Relaxed structures: R-3m LiCoO2(0001) on P63/mmc LiNbO2(0001)

2 cells of LiCoO2(0001) on 2 of LiNbO2(0001), with [11-20] along [2-1-10]; the film is strained by +3.3% and +3.3% in the plane and −2.3% along its normal. The learned potential PET-MAD placed the film on the substrate, for up to three pairs of terminations. DFT then relaxed up to 6 Å on each side of the interface, with the rest of the substrate held and the rest of the film rigid, and the same atoms of each slab alone.

The interface (8 Co, 16 Li, 8 Nb and 32 O atoms), relaxed in r2SCAN+rVV10:
64
Lattice="-1.4481 2.5081 0 -4.3442 -2.5081 0 0 0 51.2" pbc="T T F"
Li -5.748 0.023 6.582
O -1.418 0.852 7.416
O -4.363 0.823 7.49
Nb -2.906 1.666 8.741
Nb -4.331 -0.831 8.803
O -4.328 0.844 10.114
O -1.46 0.829 10.079
Li -2.884 0.005 11.347
Li -1.448 2.502 11.354
O -4.344 -0.836 12.617
O -1.448 -0.836 12.617
Nb -2.896 -1.672 13.941
Nb -1.448 0.836 13.941
O -4.344 -0.836 15.265
O -1.448 -0.836 15.265
Li -2.896 0 16.533
Li 0 0 16.533
O -2.896 -1.672 17.801
O -1.448 0.836 17.801
Nb -4.344 -0.836 19.124
Nb -1.448 -0.836 19.124
O -2.896 -1.672 20.448
O -1.448 0.836 20.448
Li -4.344 -2.507 21.719
Li -2.896 0.001 21.719
O -4.343 -0.835 22.989
O -1.447 -0.835 22.989
Nb -2.895 -1.671 24.312
Nb -1.447 0.838 24.312
O -4.343 -0.834 25.635
O -1.447 -0.834 25.635
Li -4.342 -2.506 26.905
Li -2.894 0.003 26.905
O -2.893 -1.67 28.191
O -1.445 0.838 28.191
Co -4.341 -0.834 29.174
Co -1.445 -0.834 29.174
O -4.341 -2.506 30.156
O -2.893 0.002 30.157
Li -4.34 0.838 31.442
Li -1.444 0.839 31.442
O -4.34 -0.834 32.726
O -1.444 -0.834 32.726
Co -4.34 -2.506 33.709
Co -2.892 0.002 33.709
O -2.892 -1.67 34.692
O -1.444 0.839 34.692
Li -4.34 -0.833 35.967
Li -1.444 -0.833 35.967
O -4.34 -2.506 37.242
O -2.892 0.002 37.242
Co -2.892 -1.67 38.224
Co -1.444 0.839 38.224
O -4.34 -0.834 39.207
O -1.444 -0.834 39.207
Li -5.791 -0.001 40.513
Li -2.895 0.002 40.5
O -2.912 -1.675 41.808
O -1.429 0.852 41.792
Co -4.33 -0.823 42.807
Co -1.456 -0.835 42.751
O -2.872 0.021 43.723
O -0.03 -0.012 43.785
Li -1.478 0.823 44.642

The strained slab of R-3m LiCoO2(0001) alone (8 Co, 8 Li and 16 O atoms), relaxed in r2SCAN+rVV10:
32
Lattice="-1.4481 2.5081 0 -4.3442 -2.5081 0 0 0 30.72" pbc="T T F"
Li -4.313 -2.489 6.691
O -1.408 0.86 7.549
O -2.909 -1.679 7.605
Co -1.452 -0.838 8.535
Co -4.324 -0.824 8.581
O -2.872 0.015 9.533
O -0.006 -0.003 9.552
Li -4.34 0.838 10.84
Li -1.438 0.842 10.822
O -4.336 -0.834 12.12
O -2.888 1.674 12.12
Co -5.785 0.002 13.102
Co -2.888 0.002 13.102
O -4.337 0.838 14.085
O -1.44 0.838 14.085
Li -4.336 -0.834 15.36
Li -2.888 1.674 15.36
O -5.784 0.002 16.635
O -2.888 0.002 16.635
Co -4.336 0.838 17.618
Co -1.44 0.838 17.618
O -4.337 -0.834 18.601
O -2.888 1.674 18.601
Li -5.787 -0.001 19.906
Li -2.892 0.001 19.893
O -2.908 -1.676 21.201
O -1.425 0.852 21.186
Co -1.452 -0.836 22.144
Co -4.326 -0.824 22.2
O -2.868 0.02 23.116
O -0.026 -0.013 23.178
Li -1.474 0.822 24.035
